Relaxed crystal structures

BiFeO3 (Cm), relaxed in r2SCAN+U:
{"group": "Cm", "cell": {"a": 5.342, "b": 11.008, "c": 5.093, "beta": 98.3}, "sites": [["Bi", "4b", 0.167, 0.1506, 0.635], ["Fe", "4b", 0.0976, 0.3723, 0.1847], ["O", "2a", 0.3503, 0, 0.0937], ["O", "4b", 0.5824, 0.1846, -0.1743], ["O", "4b", -0.1365, 0.2567, 0.3465], ["O", "2a", -0.1824, 0, 0.3373]]}

BiGaO3 (Cm), relaxed in r2SCAN+U:
{"group": "Cm", "cell": {"a": 5.3, "b": 10.874, "c": 5.007, "beta": 97.8}, "sites": [["Bi", "4b", 0.167, 0.1481, 0.635], ["Ga", "4b", 0.0937, 0.3722, 0.1803], ["O", "2a", 0.3426, 0, 0.0871], ["O", "4b", 0.5838, 0.1835, -0.1758], ["O", "4b", -0.1346, 0.2566, 0.338], ["O", "2a", -0.1986, 0, 0.3388]]}

BiFeO3 (R3m), relaxed in r2SCAN+U:
{"group": "R3m", "cell": {"a": 5.626, "c": 7.112}, "sites": [["Bi", "3a", 0, 0, 0], ["Fe", "3a", 0, 0, 0.5755], ["O", "9b", 0.1758, 0.3516, 0.4486]]}
